Relaxed crystal structures

Na2AuSb (Cmcm), relaxed in r2SCAN:
{"group": "Cmcm", "cell": {"a": 9.263, "b": 7.544, "c": 5.88}, "sites": [["Na", "8g", 0.178, 0.6639, 0.25], ["Au", "4a", 0, 0, 0], ["Sb", "4c", 0, 0.2964, 0.25]]}

Rb2AuSb (Cmcm), relaxed in r2SCAN:
{"group": "Cmcm", "cell": {"a": 11.034, "b": 7.931, "c": 6.94}, "sites": [["Rb", "8g", 0.1668, 0.6743, 0.25], ["Au", "4a", 0, 0, 0], ["Sb", "4c", 0, 0.2542, 0.25]]}

Rb3Au3Sb2 (R-3m), relaxed in r2SCAN:
{"group": "R-3m", "cell": {"a": 6.527, "c": 21.879}, "sites": [["Rb", "6c", 0, 0, 0.0807], ["Rb", "3b", 0, 0, 0.5], ["Au", "9e", 0.5, 0, 0], ["Sb", "6c", 0, 0, 0.247]]}

Cs3Au3Sb2 (R-3m), relaxed in r2SCAN:
{"group": "R-3m", "cell": {"a": 6.842, "c": 22.292}, "sites": [["Cs", "6c", 0, 0, 0.0828], ["Cs", "3b", 0, 0, 0.5], ["Au", "9e", 0.5, 0, 0], ["Sb", "6c", 0, 0, 0.2535]]}

Cs2AuSb (Cmcm), relaxed in r2SCAN:
{"group": "Cmcm", "cell": {"a": 11.719, "b": 7.985, "c": 7.283}, "sites": [["Cs", "8g", 0.1657, 0.68, 0.25], ["Au", "4a", 0, 0, 0], ["Sb", "4c", 0, 0.2429, 0.25]]}

CsAu2Sb (Fd-3m), relaxed in r2SCAN:
{"group": "Fd-3m", "origin": 2, "cell": {"a": 11.845}, "sites": [["Cs", "8b", 0.375, 0.375, 0.375], ["Au", "16c", 0, 0, 0], ["Sb", "8a", 0.125, 0.125, 0.125]]}

Cs3Au3Sb2 (I-43m), relaxed in r2SCAN:
{"group": "I-43m", "cell": {"a": 10.544}, "sites": [["Cs", "12d", 0.25, 0.5, 0], ["Au", "12e", 0.2244, 0, 0], ["Sb", "8c", 0.1778, 0.1778, 0.1778]]}

Cs3Au3Sb2 (Cmcm), relaxed in r2SCAN:
{"group": "Cmcm", "cell": {"a": 21.157, "b": 8.324, "c": 7.357}, "sites": [["Cs", "8g", 0.197, 0.6606, 0.25], ["Cs", "4c", 0, 0.7882, 0.25], ["Au", "8e", 0.1323, 0, 0], ["Au", "4c", 0, 0.2401, 0.25], ["Sb", "8g", 0.1252, 0.2306, 0.25]]}

Cs3Au3Sb2 (Cmme), relaxed in r2SCAN:
{"group": "Cmme", "cell": {"a": 21.953, "b": 7.595, "c": 7.74}, "sites": [["Cs", "8n", 0.198, 0.25, 0.7146], ["Cs", "4g", 0, 0.25, 0.7455], ["Au", "8h", 0.1191, 0, 0], ["Au", "4g", 0, 0.25, 0.2591], ["Sb", "8n", 0.1205, 0.25, 0.2425]]}
